Relaxed surfaces of Rh3Cu2Sb (P-3m1)

Miller indices refer to the conventional cell with roughly a = 4.3 Å, c = 5.3 Å. A slab's termination, or an adsorbate's site, needn't be the most stable one. Unless it was free, the lattice is the bulk crystal's, which may come from another functional.

A (10-12) slab (8 Cu, 12 Rh and 4 Sb atoms), relaxed in RPBE:
24
Lattice="4.3619 0 0 0 9.2713 0 0 0 21.1179" pbc="T T F"
Sb 0 1.577 7.101
Cu 0 7.614 7.172
Cu 0 4.757 7.343
Rh 2.181 0.016 7.356
Rh 2.181 3.086 7.398
Rh 2.181 6.228 7.478
Rh 0 0.054 9.354
Rh 0 3.08 9.401
Cu 2.181 4.566 9.435
Rh 0 6.226 9.507
Sb 2.181 7.804 9.522
Cu 2.181 1.638 9.595
Cu 0 1.513 11.523
Sb 0 4.619 11.596
Rh 2.181 6.196 11.611
Rh 2.181 0.071 11.717
Cu 0 7.856 11.683
Rh 2.181 3.098 11.764
Rh 0 6.195 13.64
Rh 0 0.065 13.72
Rh 0 3.135 13.762
Cu 2.181 7.666 13.775
Cu 2.181 4.808 13.945
Sb 2.181 1.574 14.017

A (10-12) slab with N added as an adsorbate (16 Cu, 1 N, 24 Rh and 8 Sb atoms), relaxed in RPBE with the first 24 atoms held:
49
Lattice="8.7238 0 0 0 9.2713 0 0 0 21.1179" pbc="T T F"
Sb 0 1.577 5.851
Sb 4.362 1.577 5.851
Cu 0 7.614 5.922
Cu 4.362 7.614 5.922
Rh 2.181 0.016 6.106
Rh 6.543 0.016 6.106
Rh 2.181 3.086 6.148
Rh 6.543 3.086 6.148
Cu 0 4.757 6.093
Cu 4.362 4.757 6.093
Rh 2.181 6.228 6.228
Rh 6.543 6.228 6.228
Rh 0 0.054 8.104
Rh 4.362 0.054 8.104
Rh 0 3.08 8.151
Rh 4.362 3.08 8.151
Cu 2.181 4.566 8.185
Cu 6.543 4.566 8.185
Cu 2.181 1.638 8.345
Cu 6.543 1.638 8.345
Rh 0 6.226 8.257
Rh 4.362 6.226 8.257
Sb 2.181 7.804 8.272
Sb 6.543 7.804 8.272
Cu 0.009 1.504 10.269
Cu 4.363 1.512 10.27
Sb 0.007 4.592 10.311
Sb 4.363 4.638 10.32
Rh 2.142 6.206 10.398
Rh 6.59 6.186 10.407
Cu 8.71 7.864 10.421
Rh 2.182 0.059 10.488
Rh 6.558 0.083 10.494
Rh 2.197 3.099 10.481
Rh 6.529 3.097 10.497
Cu 4.375 7.853 10.455
Rh 4.346 6.165 12.395
Rh 4.338 0.107 12.482
Rh 8.71 3.101 12.466
Rh 4.375 3.21 12.507
Cu 6.444 7.687 12.529
Rh 0.026 0.027 12.564
Rh 8.706 6.26 12.568
Cu 2.219 7.649 12.646
Cu 2.162 4.754 12.693
Cu 6.552 4.798 12.728
Sb 6.5 1.615 12.771
Sb 2.22 1.666 12.751
N 0.421 7.753 13.515

A (10-12) slab with N added as an adsorbate (16 Cu, 1 N, 24 Rh and 8 Sb atoms), relaxed in RPBE with the first 24 atoms held:
49
Lattice="8.7238 0 0 0 9.2713 0 0 0 21.1179" pbc="T T F"
Sb 0 1.577 5.851
Sb 4.362 1.577 5.851
Cu 0 7.614 5.922
Cu 4.362 7.614 5.922
Rh 2.181 0.016 6.106
Rh 6.543 0.016 6.106
Rh 2.181 3.086 6.148
Rh 6.543 3.086 6.148
Cu 0 4.757 6.093
Cu 4.362 4.757 6.093
Rh 2.181 6.228 6.228
Rh 6.543 6.228 6.228
Rh 0 0.054 8.104
Rh 4.362 0.054 8.104
Rh 0 3.08 8.151
Rh 4.362 3.08 8.151
Cu 2.181 4.566 8.185
Cu 6.543 4.566 8.185
Cu 2.181 1.638 8.345
Cu 6.543 1.638 8.345
Rh 0 6.226 8.257
Rh 4.362 6.226 8.257
Sb 2.181 7.804 8.272
Sb 6.543 7.804 8.272
Cu 0.007 1.524 10.272
Cu 4.375 1.516 10.27
Sb 0.005 4.618 10.294
Rh 2.186 0.075 10.433
Sb 4.362 4.619 10.354
Rh 2.156 6.185 10.394
Rh 6.584 6.191 10.391
Cu 4.37 7.852 10.378
Rh 6.558 0.073 10.453
Rh 2.159 3.1 10.544
Cu 0.007 7.855 10.485
Rh 6.585 3.097 10.552
Rh 4.366 6.271 12.367
Rh 8.72 0.151 12.483
Rh 4.354 3.086 12.483
Cu 2.166 7.722 12.511
Cu 6.6 7.674 12.538
Rh 4.398 9.253 12.455
Rh 0.047 3.227 12.634
Rh 0.025 6.137 12.563
Cu 6.445 4.806 12.707
Sb 2.243 1.493 12.752
Sb 6.511 1.553 12.787
Cu 2.288 4.846 12.875
N 0.485 4.737 13.65

A (11-20) slab with N added as an adsorbate (8 Cu, 1 N, 12 Rh and 4 Sb atoms), relaxed in RPBE with the first 12 atoms held:
25
Lattice="5.3738 0 0 0 7.555 0 0 0 20.8829" pbc="T T F"
Sb 2.687 0 5.769
Cu 0.717 2.576 5.884
Cu 4.657 4.979 5.884
Rh 0 0 6.034
Rh 3.467 2.552 6.055
Rh 1.907 5.003 6.055
Rh 1.788 1.238 8.036
Rh 3.585 6.317 8.036
Cu 4.574 1.281 8.121
Rh 0 3.778 8.099
Cu 0.8 6.274 8.121
Sb 2.687 3.778 8.208
Sb 2.698 0.013 10.134
Rh 0.018 0.026 10.326
Cu 0.779 2.52 10.261
Cu 4.627 5.063 10.26
Rh 3.539 2.529 10.394
Rh 1.871 5.046 10.372
Rh 5.341 3.743 12.338
Rh 1.904 1.201 12.448
Rh 3.516 6.394 12.427
Cu 0.734 6.26 12.479
Cu 4.665 1.198 12.672
Sb 2.647 3.825 12.678
N 3.106 0.283 13.514

A (11-20) slab with N added as an adsorbate (8 Cu, 1 N, 12 Rh and 4 Sb atoms), relaxed in RPBE with the first 12 atoms held:
25
Lattice="5.3738 0 0 0 7.555 0 0 0 20.8829" pbc="T T F"
Sb 2.687 0 5.769
Cu 0.717 2.576 5.884
Cu 4.657 4.979 5.884
Rh 0 0 6.034
Rh 3.467 2.552 6.055
Rh 1.907 5.003 6.055
Rh 1.788 1.238 8.036
Rh 3.585 6.317 8.036
Cu 4.574 1.281 8.121
Rh 0 3.778 8.099
Cu 0.8 6.274 8.121
Sb 2.687 3.778 8.208
Sb 2.687 0 10.133
Rh 0 0 10.329
Cu 0.757 2.509 10.259
Cu 4.617 5.046 10.259
Rh 3.515 2.515 10.395
Rh 1.859 5.04 10.395
Rh 0 3.778 12.344
Rh 1.863 1.195 12.447
Rh 3.511 6.36 12.447
Cu 4.641 1.248 12.552
Cu 0.733 6.307 12.552
Sb 2.687 3.778 12.69
N 2.687 0 13.553

A (11-20) slab (10 Cu, 15 Rh and 5 Sb atoms), relaxed in r2SCAN:
30
Lattice="5.2824 0 0 0 7.4223 0 0 0 22.9105" pbc="T T F"
Sb 2.641 0 7.032
Cu 0.716 2.528 7.167
Cu 4.566 4.895 7.167
Rh 0 0 7.283
Rh 3.429 2.492 7.276
Rh 1.853 4.93 7.276
Rh 1.767 1.201 9.288
Cu 4.506 1.257 9.318
Rh 0 3.711 9.331
Cu 0.776 6.165 9.318
Rh 3.515 6.221 9.288
Sb 2.641 3.711 9.358
Rh 0 0 11.455
Sb 2.641 0 11.455
Cu 0.778 2.467 11.455
Rh 3.517 2.46 11.455
Rh 1.766 4.963 11.455
Cu 4.505 4.955 11.455
Rh 1.767 1.201 13.623
Cu 4.506 1.257 13.592
Rh 0 3.711 13.58
Sb 2.641 3.711 13.552
Cu 0.776 6.165 13.592
Rh 3.515 6.221 13.623
Rh 0 0 15.628
Rh 3.429 2.492 15.634
Rh 1.853 4.93 15.634
Cu 0.716 2.528 15.743
Cu 4.566 4.895 15.743
Sb 2.641 0 15.879

A (10-12) slab (10 Cu, 15 Rh and 5 Sb atoms), relaxed in r2SCAN:
30
Lattice="4.2853 0 0 0 9.1102 0 0 0 23.1448" pbc="T T F"
Sb 0 1.583 7.124
Cu 0 7.471 7.193
Rh 2.143 0.026 7.325
Rh 2.143 3.081 7.395
Cu 0 4.674 7.363
Rh 2.143 6.083 7.431
Rh 0 0.057 9.339
Rh 0 3.042 9.411
Cu 2.143 4.519 9.401
Sb 2.143 7.65 9.424
Cu 2.143 1.603 9.499
Rh 0 6.124 9.486
Cu 0 1.46 11.461
Rh 2.143 0.039 11.572
Rh 2.143 3.06 11.586
Sb 0 4.594 11.572
Rh 2.143 6.129 11.558
Cu 0 7.729 11.684
Cu 2.143 7.586 13.646
Sb 2.143 1.539 13.721
Rh 0 3.065 13.659
Cu 2.143 4.67 13.744
Rh 0 6.147 13.734
Rh 0 0.022 13.806
Rh 2.143 3.106 15.714
Rh 2.143 0.053 15.82
Cu 0 4.515 15.782
Rh 2.143 6.108 15.75
Cu 0 1.718 15.951
Sb 0 7.606 16.021

A (21-30) slab (16 Cu, 24 Rh and 8 Sb atoms), relaxed in r2SCAN:
48
Lattice="5.2824 0 0 0 11.3378 0 0 0 25.0939" pbc="T T F"
Cu 0.807 10.442 7.345
Rh 3.54 10.364 7.405
Sb 2.646 7.983 7.537
Rh 0.032 8.066 7.812
Cu 4.539 5.606 8.085
Rh 1.818 5.633 8.223
Cu 0.672 3.288 8.513
Rh 3.402 3.314 8.644
Sb 2.55 0.879 8.845
Rh 5.247 0.817 9.057
Rh 1.837 9.665 9.579
Cu 4.578 9.718 9.611
Cu 0.811 7.261 10.031
Rh 3.542 7.286 9.971
Rh 5.256 4.858 10.44
Sb 2.614 4.871 10.5
Cu 4.447 2.444 10.843
Rh 1.693 2.417 10.866
Rh 3.437 0.064 11.303
Cu 0.725 11.311 11.384
Rh 0.091 8.874 11.918
Sb 2.752 8.925 11.878
Rh 1.795 6.52 12.333
Cu 4.532 6.459 12.328
Rh 3.488 4.008 12.761
Cu 0.751 4.069 12.766
Sb 2.531 1.603 13.216
Rh 5.191 1.654 13.176
Cu 4.558 10.554 13.71
Rh 1.845 10.463 13.791
Rh 3.59 8.111 14.228
Cu 0.835 8.084 14.251
Sb 2.668 5.657 14.594
Rh 0.026 5.67 14.654
Rh 1.74 3.241 15.123
Cu 4.472 3.267 15.063
Cu 0.705 0.81 15.483
Rh 3.445 0.862 15.515
Rh 0.035 9.71 16.036
Sb 2.732 9.649 16.249
Rh 1.881 7.214 16.45
Cu 4.61 7.24 16.581
Rh 3.464 4.895 16.871
Cu 0.744 4.922 17.008
Rh 5.25 2.462 17.282
Sb 2.636 2.545 17.557
Cu 4.476 0.086 17.749
Rh 1.742 0.164 17.689

A (20-23) slab (32 Cu, 48 Rh and 16 Sb atoms), relaxed in r2SCAN:
96
Lattice="8.5705 0 0 2.1426 15.3483 0 0 0 24.5582" pbc="T T F"
Rh 2.142 15.166 7.417
Cu 4.326 13.845 7.592
Cu 8.53 13.839 7.586
Sb 4.264 10.75 7.686
Sb 8.593 10.755 7.689
Rh 2.145 12.33 7.746
Rh 6.427 12.184 7.759
Rh 6.429 9.232 8.114
Cu 8.574 7.604 8.248
Rh 2.142 9.253 8.153
Cu 4.282 7.605 8.252
Rh 2.143 6.3 8.705
Rh 6.428 6.287 8.675
Sb 8.571 2.004 8.782
Cu 8.573 4.946 8.759
Cu 4.283 4.951 8.767
Sb 4.286 1.927 8.858
Rh 2.156 3.444 9.033
Rh 6.414 3.436 9.015
Rh 6.435 0.443 9.215
Rh 2.135 0.453 9.217
Cu 6.427 14.205 9.207
Cu 2.145 14.075 9.534
Rh 4.323 12.573 9.736
Rh 8.533 12.578 9.735
Cu 6.429 11.131 10.037
Cu 2.142 11.186 10.014
Rh 4.277 9.602 10.107
Rh 8.579 9.601 10.108
Sb 6.427 8.117 10.413
Sb 2.143 8.108 10.483
Rh 4.279 6.608 10.749
Rh 8.577 6.609 10.741
Cu 2.145 5.045 10.914
Cu 6.427 5.046 10.895
Rh 4.288 3.626 11.032
Rh 8.569 3.632 11.034
Rh 4.282 0.701 11.238
Rh 8.574 0.748 11.269
Cu 2.146 2.249 11.308
Cu 6.425 2.233 11.286
Sb 4.271 14.552 11.506
Sb 8.585 14.557 11.512
Rh 6.43 13.037 11.725
Rh 2.141 12.979 11.821
Cu 4.303 11.364 11.958
Cu 8.552 11.364 11.957
Rh 6.428 9.936 12.289
Rh 2.142 9.993 12.269
Cu 4.267 8.565 12.6
Cu 8.589 8.564 12.601
Rh 6.43 6.95 12.738
Rh 2.141 6.892 12.833
Sb 8.556 5.371 13.046
Sb 4.3 5.376 13.053
Cu 4.281 2.331 13.25
Cu 8.574 2.347 13.272
Rh 6.424 3.833 13.289
Rh 2.146 3.879 13.32
Rh 6.429 0.948 13.524
Rh 2.14 0.954 13.526
Cu 6.426 14.883 13.644
Cu 2.144 14.883 13.664
Rh 4.292 13.32 13.809
Rh 8.564 13.32 13.817
Sb 2.143 11.812 14.146
Sb 6.427 11.821 14.076
Cu 6.429 8.742 14.544
Cu 2.142 8.798 14.521
Rh 4.293 10.326 14.451
Rh 8.563 10.328 14.451
Rh 4.247 7.355 14.823
Rh 8.608 7.351 14.823
Cu 6.426 5.853 15.025
Rh 4.293 4.127 15.341
Rh 8.564 4.137 15.344
Cu 2.144 5.724 15.351
Rh 4.272 1.136 15.525
Rh 8.585 1.144 15.543
Sb 2.142 2.654 15.701
Sb 6.428 2.576 15.777
Cu 4.287 14.977 15.791
Cu 8.569 14.982 15.799
Rh 2.143 13.641 15.883
Rh 6.427 13.628 15.853
Cu 4.289 12.324 16.306
Cu 8.567 12.324 16.31
Rh 2.141 10.697 16.444
Rh 6.429 10.676 16.405
Rh 6.426 7.598 16.813
Rh 2.144 7.744 16.799
Sb 4.307 9.178 16.873
Sb 8.548 9.174 16.869
Cu 4.245 6.084 16.966
Cu 8.611 6.089 16.972
Rh 6.429 4.763 17.141

A (21-30) slab (32 Cu, 48 Rh and 16 Sb atoms), relaxed in r2SCAN:
96
Lattice="5.2824 0 0 0 22.6755 0 0 0 25.5615" pbc="T T F"
Sb 2.746 22.579 7.117
Rh 0.075 22.511 7.39
Cu 4.577 20.098 7.692
Cu 4.63 8.864 7.768
Rh 1.879 20.203 7.825
Rh 1.946 8.822 7.875
Cu 0.749 6.546 8.13
Cu 0.702 17.856 8.111
Rh 3.462 6.529 8.226
Rh 3.408 17.835 8.236
Sb 2.58 4.078 8.393
Sb 2.583 15.356 8.418
Rh 5.238 4.123 8.644
Rh 5.227 15.426 8.672
Rh 1.794 1.611 8.908
Cu 4.506 1.669 8.942
Cu 4.535 12.922 9.005
Rh 1.822 12.961 9.121
Cu 0.696 10.597 9.293
Rh 3.444 10.544 9.466
Rh 3.592 21.866 9.527
Cu 0.863 21.841 9.614
Rh 0.056 8.116 10.054
Sb 2.705 8.09 10.114
Rh 0.057 19.418 10.052
Sb 2.699 19.426 10.096
Rh 1.747 16.968 10.44
Rh 1.759 5.648 10.451
Cu 4.496 5.696 10.468
Cu 4.487 17.026 10.473
Rh 3.44 3.263 10.798
Cu 0.718 3.219 10.85
Cu 0.734 14.559 10.89
Rh 3.478 14.618 10.852
Sb 2.579 0.826 11.277
Rh 0.016 12.114 11.342
Rh 5.218 0.821 11.354
Sb 2.689 12.139 11.365
Cu 4.489 9.719 11.844
Rh 1.736 9.747 11.859
Rh 1.824 21.044 11.919
Cu 4.562 21.048 11.885
Cu 0.789 7.294 12.376
Rh 3.531 7.281 12.4
Cu 0.82 18.598 12.378
Rh 3.553 18.617 12.402
Sb 2.651 4.849 12.778
Rh 0.01 4.863 12.771
Sb 2.631 16.207 12.784
Rh 5.272 16.193 12.791
Rh 1.73 2.438 13.16
Cu 4.462 2.458 13.183
Rh 1.752 13.774 13.162
Cu 4.493 13.762 13.185
Rh 3.459 0.012 13.642
Cu 0.72 0.008 13.677
Cu 0.793 11.337 13.718
Rh 3.547 11.309 13.702
Sb 2.593 8.917 14.197
Rh 5.267 8.942 14.22
Rh 0.064 20.235 14.208
Sb 2.703 20.229 14.285
Rh 1.805 6.438 14.709
Cu 4.548 6.497 14.672
Cu 4.564 17.837 14.711
Rh 1.843 17.793 14.764
Cu 0.796 4.03 15.089
Rh 3.535 4.088 15.122
Cu 0.786 15.36 15.093
Rh 3.523 15.407 15.11
Sb 2.577 12.966 15.447
Sb 2.584 1.63 15.466
Rh 5.226 1.638 15.509
Rh 5.227 12.94 15.508
Cu 4.419 21.89 15.947
Rh 1.691 21.866 16.035
Rh 1.839 10.512 16.096
Cu 4.586 10.459 16.268
Rh 3.46 8.095 16.441
Cu 0.748 8.134 16.556
Cu 0.776 19.387 16.62
Rh 3.488 19.445 16.653
Rh 0.055 5.629 16.89
Rh 0.044 16.933 16.917
Sb 2.699 5.7 17.143
Sb 2.702 16.978 17.169
Rh 1.875 3.22 17.325
Rh 1.82 14.527 17.336
Cu 4.534 14.51 17.432
Cu 4.581 3.2 17.451
Rh 3.403 0.853 17.737
Rh 3.336 12.234 17.686
Cu 0.653 12.192 17.793
Cu 0.705 0.958 17.869
Rh 5.208 21.22 18.172
Sb 2.537 21.152 18.445

A (11-23) slab (32 Cu, 48 Rh and 16 Sb atoms), relaxed in r2SCAN:
96
Lattice="9.1102 0 0 3.063 13.5571 0 0 0 25.2231" pbc="T T F"
Sb 1.493 0.847 7.198
Cu 3.552 2.999 7.468
Cu 9.595 9.703 7.529
Rh 8.112 1.004 7.967
Rh 1.065 3.251 8.04
Rh 4.911 7.69 8.05
Rh 9.173 12.195 8.041
Rh 3.105 5.458 8.109
Rh 7.117 9.89 8.102
Cu 5.469 1.134 8.348
Sb 4.572 10.212 8.348
Sb 7.616 3.511 8.383
Cu 2.261 7.881 8.374
Cu 9.735 5.761 8.602
Cu 6.721 12.448 8.555
Rh 4.165 12.682 9.118
Rh 3.071 1.3 9.235
Rh 5.176 3.648 9.235
Rh 8.917 8.057 9.22
Rh 11.263 10.459 9.183
Rh 7.193 5.903 9.279
Cu 2.58 3.791 9.914
Cu 8.623 10.577 9.901
Sb 10.745 12.923 9.873
Cu 0.622 1.612 10.01
Sb 4.697 6.113 10.004
Cu 6.571 8.344 10.044
Rh 7.14 1.879 10.512
Rh 4.012 8.648 10.524
Rh 6.074 10.848 10.517
Rh 9.167 4.073 10.561
Rh 2.115 6.33 10.622
Rh 8.176 13.156 10.572
Sb 10.563 8.829 11.089
Cu 5.548 13.307 11.143
Sb 4.622 2.081 11.229
Cu 8.62 6.511 11.226
Cu 6.712 4.354 11.337
Cu 3.647 11.157 11.257
Rh 10.169 11.335 11.905
Rh 0.026 0.014 11.956
Rh 2.087 2.273 11.998
Rh 4.103 4.546 12.005
Rh 8.101 9.018 12.016
Rh 6.188 6.787 12.086
Cu 8.586 2.466 12.524
Cu 5.52 9.236 12.496
Sb 7.652 11.545 12.57
Cu 6.69 0.284 12.699
Sb 1.577 4.762 12.653
Cu 3.708 7.071 12.727
Rh 3.04 9.52 13.137
Rh 4.079 0.477 13.225
Rh 10.237 7.289 13.207
Rh 5.125 11.761 13.218
Rh 6.139 2.736 13.267
Rh 8.17 4.972 13.318
Cu 11.626 11.953 13.886
Sb 1.543 0.669 13.994
Cu 5.581 5.15 13.966
Cu 9.718 9.797 13.997
Cu 3.68 3 14.08
Sb 7.775 7.478 14.135
Rh 7.114 9.977 14.601
Rh 8.135 0.871 14.711
Rh 1.053 3.151 14.651
Rh 3.154 5.459 14.706
Rh 5.216 7.659 14.699
Rh 9.171 12.234 14.662
Cu 5.544 1.138 15.213
Cu 2.657 7.963 15.179
Sb 4.531 10.194 15.219
Cu 9.716 5.73 15.322
Cu 6.649 12.516 15.309
Sb 7.594 3.385 15.35
Rh 11.145 10.404 15.944
Rh 3.095 1.45 15.988
Rh 7.075 5.848 16.04
Rh 9.422 8.25 16.003
Rh 4.052 12.659 15.988
Rh 5.063 3.626 16.105
Cu 8.603 10.547 16.621
Cu 2.508 3.859 16.668
Cu 6.967 8.426 16.849
Sb 10.722 12.796 16.84
Cu 0.697 1.616 16.875
Sb 4.656 6.095 16.875
Rh 2.112 6.417 17.121
Rh 6.123 10.849 17.114
Rh 9.166 4.113 17.182
Rh 4.317 8.618 17.173
Rh 8.163 13.056 17.183
Rh 7.164 1.746 17.257
Cu 8.744 6.604 17.694
Cu 5.676 13.308 17.755
Sb 4.672 1.903 18.025

A (10-11) slab (20 Cu, 30 Rh and 10 Sb atoms), relaxed in r2SCAN:
60
Lattice="6.802 0 0 -2.6997 8.1342 0 0 0 29.5233" pbc="T T F"
Rh 3.935 8.086 7.498
Cu 4.779 1.652 7.873
Cu 3.5 5.605 7.889
Rh 2.676 3.173 8.392
Rh 1.473 7.232 8.356
Sb 2.095 0.672 8.458
Sb 0.648 4.747 8.541
Rh 0.042 2.256 9.195
Rh -1.272 6.364 9.193
Cu 4.776 3.847 9.485
Cu 3.37 7.881 9.825
Rh 4.055 1.38 10.272
Rh 2.72 5.382 10.272
Cu 2.116 2.96 10.833
Cu 0.816 7.039 10.822
Rh 0.033 4.532 11.145
Rh 1.432 0.466 11.166
Sb -0.634 2.033 11.685
Sb -1.985 6.127 11.69
Rh 4.157 3.64 12.2
Rh 2.788 7.695 12.312
Cu 3.34 1.116 12.703
Cu 1.977 5.164 12.69
Rh 1.378 2.716 13.266
Rh 0.047 6.787 13.264
Cu 0.823 0.267 13.797
Cu -0.535 4.343 13.792
Rh 5.484 1.823 14.229
Rh 4.134 5.884 14.232
Sb 3.461 3.405 14.711
Sb 2.097 7.47 14.812
Rh 2.773 0.918 15.295
Rh 1.424 4.99 15.291
Cu 0.633 2.473 15.727
Cu -0.709 6.532 15.731
Rh 0.077 0.025 16.257
Rh -1.292 4.088 16.26
Cu 4.917 1.625 16.82
Cu 3.581 5.711 16.833
Rh 2.77 3.18 17.211
Rh 1.401 7.235 17.323
Sb 2.089 0.708 17.838
Sb 0.741 4.748 17.833
Rh 0.023 2.274 18.357
Rh -1.277 6.343 18.378
Cu 4.742 3.836 18.702
Cu 3.442 7.914 18.69
Rh 4.202 1.361 19.251
Rh 2.838 5.492 19.252
Cu 2.187 2.993 19.699
Cu 0.782 7.028 20.038
Rh 1.413 0.485 20.328
Rh 0.027 4.511 20.33
Sb -1.892 6.128 20.982
Sb -0.639 2.068 21.066
Rh 2.881 7.702 21.131
Rh 4.085 3.643 21.167
Cu 2.058 5.27 21.634
Cu 3.478 1.089 21.65
Rh 1.623 2.789 22.025

A (10-10) slab (8 Cu, 12 Rh and 4 Sb atoms), relaxed in r2SCAN:
24
Lattice="4.2853 0 0 0 5.2824 0 0 0 27.9476" pbc="T T F"
Cu 0 0.793 7.303
Rh 0 3.554 7.376
Sb 2.143 2.546 8.254
Rh 2.143 5.269 8.475
Rh 0 1.766 9.703
Cu 0 4.518 9.69
Rh 2.143 3.445 10.814
Cu 2.143 0.724 10.903
Rh 0 0.003 12.143
Sb 0 2.655 12.123
Cu 2.143 4.504 13.329
Rh 2.143 1.771 13.353
Cu 0 0.779 14.618
Rh 0 3.512 14.595
Sb 2.143 2.628 15.825
Rh 2.143 5.28 15.804
Cu 0 4.558 17.045
Rh 0 1.837 17.134
Rh 2.143 3.516 18.245
Cu 2.143 0.765 18.257
Rh 0 0.014 19.473
Sb 0 2.737 19.693
Rh 2.143 1.728 20.572
Cu 2.143 4.49 20.644

A (01-13) slab (28 Cu, 42 Rh and 14 Sb atoms), relaxed in r2SCAN:
84
Lattice="8.5705 0 0 -2.1426 12.3231 0 0 0 25.4758" pbc="T T F"
Rh -2.134 12.285 7.574
Cu 0.012 2.533 7.689
Cu 4.278 2.604 7.755
Rh 4.281 5.181 7.944
Sb 0.012 7.763 7.908
Sb 4.268 7.781 7.911
Rh -0.008 5.137 7.954
Cu 2.215 0.942 8.339
Cu 6.349 0.855 8.334
Rh -0.076 10.403 8.309
Rh 4.365 10.402 8.319
Rh 2.128 3.509 8.682
Rh 6.444 3.364 8.823
Cu 6.426 5.883 9.107
Cu 2.134 5.997 9.061
Rh 6.429 8.448 9.231
Rh 2.137 8.582 9.227
Sb 2.138 11.21 9.311
Sb 6.437 11.034 9.718
Rh -0.032 1.369 9.907
Rh 4.322 1.397 9.916
Cu 0 4.055 10.109
Cu 4.289 4.061 10.087
Rh -0.001 6.695 10.335
Rh 4.281 6.689 10.328
Cu 4.292 9.244 10.692
Cu -0.012 9.259 10.69
Rh 0.053 11.959 10.847
Rh 4.236 11.908 10.857
Sb 2.137 2.294 11.003
Sb 6.438 2.201 11.205
Rh 2.144 4.877 11.44
Rh 6.428 4.81 11.483
Cu 2.14 7.543 11.534
Cu 6.426 7.468 11.557
Rh 2.135 10.119 11.836
Rh 6.428 9.999 12.063
Cu -0.018 0.253 12.335
Cu 4.309 0.305 12.335
Rh 0.027 2.94 12.487
Rh 4.263 2.967 12.497
Sb 0 5.574 12.738
Sb 4.285 5.574 12.738
Rh -0.027 8.207 12.988
Rh 4.308 8.18 12.979
Cu 4.261 10.842 13.141
Cu 0.018 10.894 13.141
Rh 2.143 1.148 13.412
Rh 6.436 1.028 13.639
Cu 6.431 3.604 13.942
Cu 2.144 3.679 13.919
Rh 2.143 6.338 13.993
Rh 6.426 6.27 14.036
Sb 2.133 8.946 14.27
Sb 6.434 8.853 14.472
Rh 6.375 11.511 14.629
Rh 2.192 11.562 14.619
Cu 0.012 1.888 14.786
Cu 4.279 1.903 14.784
Rh 0.001 4.452 15.141
Rh 4.29 4.458 15.148
Cu 0 7.092 15.366
Cu 4.282 7.086 15.388
Rh 0.032 9.779 15.569
Rh 4.248 9.751 15.56
Sb 2.133 0.113 15.758
Rh 6.434 2.566 16.249
Rh 2.141 2.699 16.245
Sb 4.29 12.26 16.164
Cu 6.436 5.15 16.415
Cu 2.145 5.265 16.369
Rh 2.126 7.783 16.653
Rh 6.442 7.638 16.794
Cu 6.356 10.205 17.137
Cu 2.222 10.293 17.142
Rh 0.076 0.744 17.167
Rh 4.205 0.745 17.156
Rh 0.008 6.01 17.522
Rh 4.29 5.966 17.532
Sb -0.012 3.384 17.568
Sb 4.303 3.366 17.565
Cu 4.293 8.543 17.72
Cu -0.012 8.614 17.787
Rh -0.008 11.185 17.901

A (11-21) slab (24 Cu, 36 Rh and 12 Sb atoms), relaxed in r2SCAN:
72
Lattice="6.802 0 0 1.2971 12.4405 0 0 0 26.2531" pbc="T T F"
Sb 3.435 11.173 7.174
Rh 4.134 0.265 7.762
Rh 1.336 6.305 7.879
Cu 6.226 1.879 7.976
Cu 3.454 7.952 7.982
Rh 5.31 9.776 8.316
Rh 1.264 3.695 8.363
Cu 7.454 11.432 8.379
Cu 3.459 5.219 8.462
Rh 1.384 0.587 8.833
Rh 5.488 6.78 8.916
Sb 7.461 8.502 8.944
Sb 3.369 2.36 8.956
Rh 2.671 10.056 9.42
Rh 5.425 3.825 9.502
Cu 4.766 11.636 9.932
Cu 0.669 5.402 10.059
Rh 5.423 0.845 10.166
Rh 2.669 7.059 10.201
Cu 0.57 2.54 10.481
Cu 4.612 8.758 10.477
Rh 2.749 4.126 10.85
Rh 6.805 10.343 10.766
Sb 4.784 5.771 11.146
Sb 2 12.012 11.109
Rh 2.749 1.229 11.395
Rh 6.807 7.488 11.433
Cu 4.865 2.724 11.824
Cu 2.128 8.993 11.775
Rh 6.787 4.37 12.245
Rh 4.025 10.663 12.16
Cu 1.907 6.084 12.448
Cu 5.976 12.319 12.424
Rh 6.831 1.448 12.836
Rh 4.063 7.675 12.808
Sb 2.076 3.056 13.145
Sb 6.076 9.35 13.108
Rh 4.089 4.731 13.445
Rh 1.321 10.958 13.417
Cu 2.176 0.087 13.829
Cu 6.245 6.322 13.806
Rh 1.364 8.036 14.008
Rh 4.127 1.744 14.093
Cu 3.287 9.682 14.43
Cu 6.024 3.413 14.478
Rh 1.345 4.918 14.82
Rh 5.403 11.177 14.858
Sb 6.152 0.394 15.144
Sb 3.368 6.635 15.107
Rh 5.403 8.28 15.403
Rh 1.347 2.063 15.487
Cu 3.539 3.648 15.776
Cu 7.582 9.866 15.772
Rh 5.483 5.347 16.052
Rh 2.729 11.561 16.087
Cu 7.482 7.004 16.194
Cu 3.386 0.771 16.321
Rh 5.481 2.35 16.833
Rh 2.726 8.581 16.751
Sb 0.691 3.904 17.31
Rh 2.664 5.626 17.337
Sb 4.782 10.046 17.298
Rh 6.768 11.819 17.42
Cu 4.693 7.187 17.791
Cu 0.698 0.974 17.874
Rh 2.842 2.63 17.937
Rh 6.888 8.711 17.89
Cu 4.698 4.454 18.271
Cu 1.926 10.528 18.278
Rh 6.816 6.101 18.374
Rh 4.018 12.141 18.491
Sb 4.717 1.233 19.079
